Relaxed structures from a DFT study of Ta(NMe2)5 adsorbed on Ir(111), with a quarter layer of O in fcc hollows (2×2)

They can include metastable forms and reference structures, such as a clean host or a free molecule. Learned potentials proposed many of the starting structures, and made any amorphous part.

A slab (C10H30Ir64N5O4Ta), relaxed in rev-vdW-DF2 with the first 32 atoms held:
114
Lattice="10.9141 0 0 -5.4571 9.4519 0 0 0 32.208" pbc="T T F"
Ir 0 1.575 5.032
Ir 2.729 1.575 5.032
Ir 5.457 1.575 5.032
Ir 8.186 1.575 5.032
Ir -1.364 3.938 5.032
Ir 1.364 3.938 5.032
Ir 4.092 3.938 5.032
Ir 6.821 3.938 5.032
Ir -2.729 6.302 5.032
Ir 0 6.302 5.032
Ir 2.729 6.302 5.032
Ir 5.457 6.302 5.032
Ir -4.092 8.664 5.032
Ir -1.364 8.664 5.032
Ir 1.364 8.664 5.032
Ir 4.092 8.664 5.032
Ir 1.364 0.788 7.26
Ir 4.092 0.788 7.26
Ir 6.821 0.788 7.26
Ir 9.55 0.788 7.26
Ir 0 3.15 7.26
Ir 2.729 3.15 7.26
Ir 5.457 3.15 7.26
Ir 8.186 3.15 7.26
Ir -1.364 5.514 7.26
Ir 1.364 5.514 7.26
Ir 4.092 5.514 7.26
Ir 6.821 5.514 7.26
Ir -2.729 7.877 7.26
Ir 0 7.877 7.26
Ir 2.729 7.877 7.26
Ir 5.457 7.877 7.26
Ir 8.202 -0.001 9.438
Ir -1.357 2.358 9.44
Ir 4.096 2.36 9.435
Ir -2.727 4.725 9.381
Ir 2.729 4.733 9.449
Ir 5.457 4.724 9.447
Ir 1.372 7.095 9.434
Ir -5.445 9.438 9.435
Ir -2.725 9.434 9.437
Ir 0.001 9.45 9.436
Ir 1.369 2.341 9.468
Ir 6.833 2.364 9.488
Ir -0.002 4.729 9.453
Ir 4.095 7.083 9.502
Ir 6.822 7.085 9.462
Ir -1.35 7.069 9.576
H -2.701 4.795 11.191
Ir 1.411 3.872 11.612
Ir 4.053 3.954 11.632
Ir 1.383 8.677 11.605
Ir 0.025 1.58 11.678
Ir 2.71 1.584 11.692
Ir 5.497 1.596 11.704
Ir 8.165 1.628 11.717
Ir 2.73 6.323 11.666
Ir 5.41 6.315 11.696
Ir 4.118 8.647 11.684
Ir -4.087 8.674 11.688
Ir -1.319 8.732 11.669
Ir 6.715 3.849 11.782
Ir -1.253 3.927 11.797
Ir 0.076 6.342 11.852
Ir -2.659 6.393 12.031
O 4.118 0.85 13.026
O 9.534 0.787 12.995
H -3.212 7.845 12.986
O 6.655 5.457 13.06
C -1.17 5.465 13.194
O 1.529 6.289 13.44
H 3.524 7.333 14.11
H -0.055 7.916 14.083
H 0.967 2.028 14.308
N -0.976 5.355 14.502
H 3.187 2.654 14.586
H 1.939 8.957 14.63
H 6.044 0.636 14.909
H -0.377 2.984 14.97
H 8.497 3.87 15.029
H 4.8 6.501 15.027
H -3.02 5.536 15.072
C 3.89 7.125 15.122
N 0.099 8.013 15.104
H -1.642 9.239 15.113
C 0.658 2.676 15.15
C 1.048 9.143 15.244
N 1.557 3.819 15.277
C -2.14 4.907 15.288
Ta 1.078 5.768 15.324
C 2.927 3.32 15.43
H 3.65 4.143 15.455
H -1.912 7.529 15.572
H 4.193 8.086 15.584
C -1.226 8.379 15.661
N 2.876 6.459 15.931
H 0.695 2.05 16.066
H 1.356 9.244 16.296
H 3.022 2.725 16.361
H -1.897 4.964 16.354
H -1.124 8.651 16.718
N 0.403 5.731 17.249
H 4.377 5.793 17.258
C 3.399 6.312 17.287
H 0.128 3.632 17.39
H 0.65 7.795 17.646
H 3.575 7.3 17.755
H 2.72 5.729 17.918
C 0.101 4.529 18.015
C 0.265 6.886 18.122
H -0.789 7.058 18.417
H -0.902 4.596 18.483
H 0.828 4.398 18.844
H 0.837 6.729 19.057

A slab (C10H30Ir64N5O4Ta), relaxed in vdW-DF2 with the first 32 atoms held:
114
Lattice="11.2731 0 0 -5.6365 9.7628 0 0 0 33.2672" pbc="T T F"
Ir 0 1.627 5.198
Ir 2.818 1.627 5.198
Ir 5.637 1.627 5.198
Ir 8.455 1.627 5.198
Ir -1.409 4.068 5.198
Ir 1.409 4.068 5.198
Ir 4.227 4.068 5.198
Ir 7.045 4.068 5.198
Ir -2.818 6.509 5.198
Ir 0 6.509 5.198
Ir 2.818 6.509 5.198
Ir 5.637 6.509 5.198
Ir -4.227 8.949 5.198
Ir -1.409 8.949 5.198
Ir 1.409 8.949 5.198
Ir 4.227 8.949 5.198
Ir 1.409 0.814 7.499
Ir 4.227 0.814 7.499
Ir 7.045 0.814 7.499
Ir 9.864 0.814 7.499
Ir 0 3.254 7.499
Ir 2.818 3.254 7.499
Ir 5.637 3.254 7.499
Ir 8.455 3.254 7.499
Ir -1.409 5.695 7.499
Ir 1.409 5.695 7.499
Ir 4.227 5.695 7.499
Ir 7.045 5.695 7.499
Ir -2.818 8.136 7.499
Ir 0 8.136 7.499
Ir 2.818 8.136 7.499
Ir 5.637 8.136 7.499
Ir -1.401 2.431 9.744
Ir 4.228 2.439 9.737
Ir -2.813 4.884 9.693
Ir -0.005 4.89 9.744
Ir 2.82 4.884 9.741
Ir 5.639 4.884 9.746
Ir 1.403 7.329 9.748
Ir -5.619 9.737 9.749
Ir -2.817 9.735 9.745
Ir -0.001 9.759 9.74
Ir 2.838 9.754 9.739
Ir 1.414 2.408 9.771
Ir 7.051 2.443 9.796
Ir -4.223 7.314 9.784
Ir 4.219 7.309 9.829
Ir -1.393 7.312 9.887
H -2.742 5.008 11.624
Ir -1.292 3.993 12.03
Ir 1.426 3.998 11.975
Ir 4.183 4.087 11.995
Ir -1.388 9.04 12.048
Ir 1.432 8.976 11.983
Ir 0.09 1.644 12.091
Ir 2.761 1.668 12.098
Ir 5.703 1.679 12.138
Ir 8.343 1.715 12.139
Ir 2.812 6.548 12.052
Ir 5.554 6.549 12.1
Ir 4.248 8.872 12.103
Ir -4.225 8.958 12.134
Ir 6.943 3.981 12.203
Ir 0.049 6.55 12.334
Ir -2.709 6.69 12.427
O 9.834 0.834 13.294
O 4.229 0.908 13.392
O 6.902 5.692 13.423
H -4.274 9.012 13.746
C -1.291 6.564 13.836
O 1.554 6.245 13.946
H 3.757 5.237 14.581
H 1.346 8.451 14.568
H -0.545 2.552 14.964
N -1.101 6.521 15.11
H -1.371 4.099 15.168
H 6.102 0.732 15.34
H 8.467 0.343 15.515
H 1.712 2.253 15.533
H 4.841 6.317 15.475
H -3.169 6.959 15.451
H 3.465 8.453 15.525
C -0.684 3.401 15.639
C 4.13 5.485 15.57
N 1.342 8.553 15.591
H -0.693 9.175 15.556
Ta 1.085 6.011 15.891
C 2.696 9.105 15.936
C 0.27 9.564 15.88
N 0.619 4.033 15.953
H 4.682 4.618 15.956
C -2.283 6.671 16.016
C 1.562 2.961 16.359
H -2.478 5.724 16.525
N 3.016 5.83 16.484
H -1.155 3.014 16.558
H 2.525 3.374 16.647
H -2.055 7.428 16.768
H 5.875 0.014 16.947
H 2.807 9.153 17.021
H 1.153 2.397 17.211
C 3.558 6.012 17.846
N 0.399 6.403 17.82
H 4.298 6.824 17.86
H -0.467 4.48 18.123
H 1.21 8.342 18.145
H 4.072 5.098 18.174
H 2.766 6.237 18.554
C 0.508 7.649 18.597
C -0.33 5.418 18.651
H -0.465 8.152 18.701
H -1.318 5.805 18.942
H 0.224 5.217 19.579
H 0.864 7.432 19.614
